Relaxed crystal structures

K3VO4 (I-42m), relaxed in HSE06:
{"group": "I-42m", "cell": {"a": 5.607, "c": 10.319}, "sites": [["K", "2a", 0, 0, 0], ["K", "4d", 0, 0.5, 0.25], ["V", "2b", 0, 0, 0.5], ["O", "8i", 0.1768, 0.1768, 0.4053]]}

Ag3VO4 (I-42m), relaxed in HSE06:
{"group": "I-42m", "cell": {"a": 5.018, "c": 9.881}, "sites": [["Ag", "2a", 0, 0, 0], ["Ag", "4d", 0, 0.5, 0.25], ["V", "2b", 0, 0, 0.5], ["O", "8i", 0.1967, 0.1967, 0.4003]]}

Tl3VO4 (Imm2), relaxed in HSE06:
{"group": "Imm2", "cell": {"a": 5.899, "b": 8.339, "c": 6.726}, "sites": [["Tl", "2a", 0, 0, 0], ["Tl", "4d", 0, 0.2353, 0.4448], ["V", "2b", 0, 0.5, 0.9453], ["O", "4c", 0.2563, 0, 0.3038], ["O", "4d", 0, 0.3327, 0.0874]]}
